Relaxed surfaces of SbBiSeO7 (P-3)

Miller indices refer to the conventional cell with roughly a = 5.3 Å, c = 11.7 Å. A slab's termination, or an adsorbate's site, needn't be the most stable one. Unless it was free, the lattice is the bulk crystal's, which may come from another functional.

A (0001) slab (2 Bi, 14 O, 2 Sb and 2 Se atoms), relaxed in r2SCAN+rVV10:
20
Lattice="5.2804 0 0 -2.6402 4.573 0 0 0 26.8981" pbc="T T F"
O 2.64 1.524 7.233
Se 2.64 1.524 8.813
O 1.854 0.202 9.495
O 4.178 1.505 9.495
O 1.888 2.866 9.495
Bi 0 0 10.693
O 0.989 1.715 12.35
O -1.649 2.859 12.35
O 0.66 4.572 12.35
Sb 2.64 1.524 13.449
Sb 0 3.049 13.449
O 1.98 0.001 14.548
O 4.29 1.714 14.548
O 1.651 2.858 14.548
Bi 0 0 16.205
O 0.752 1.707 17.403
O -1.538 3.068 17.403
O 0.786 4.371 17.403
Se 0 3.049 18.085
O 0 3.049 19.665

A (0001) slab (4 Bi, 28 O, 4 Sb and 4 Se atoms), relaxed in r2SCAN+rVV10 with the first 22 atoms held:
40
Lattice="5.2804 0 0 -2.6402 4.573 0 0 0 39.3805" pbc="T T F"
Sb 2.64 1.524 13.448
Sb 0 3.049 13.45
O 1.982 0.001 14.549
O 4.288 1.716 14.549
O 1.65 2.856 14.549
Bi 0 0 16.199
O 0.733 1.701 17.403
O -1.534 3.087 17.403
O 0.8 4.358 17.403
Se 0 3.049 18.082
O 2.64 1.524 19.712
O 0 3.049 19.668
Se 2.64 1.524 21.298
O 1.84 0.215 21.977
O 4.174 1.486 21.977
O 1.907 2.872 21.977
Bi 0 0 23.182
O 0.99 1.717 24.832
O -1.648 2.857 24.832
O 0.658 4.572 24.832
Sb 2.64 1.524 25.931
Sb 0 3.049 25.932
O 2.64 1.524 7.233
Se 2.64 1.524 8.813
O 1.854 0.202 9.495
O 4.178 1.505 9.495
O 1.888 2.866 9.495
Bi 0 0 10.693
O 0.989 1.715 12.35
O -1.649 2.859 12.35
O 0.66 4.572 12.35
O 1.98 0.001 27.03
O 4.29 1.714 27.03
O 1.651 2.858 27.03
Bi 0 0 28.688
O 0.752 1.707 29.885
O -1.538 3.068 29.885
O 0.786 4.371 29.885
Se 0 3.049 30.567
O 0 3.049 32.148
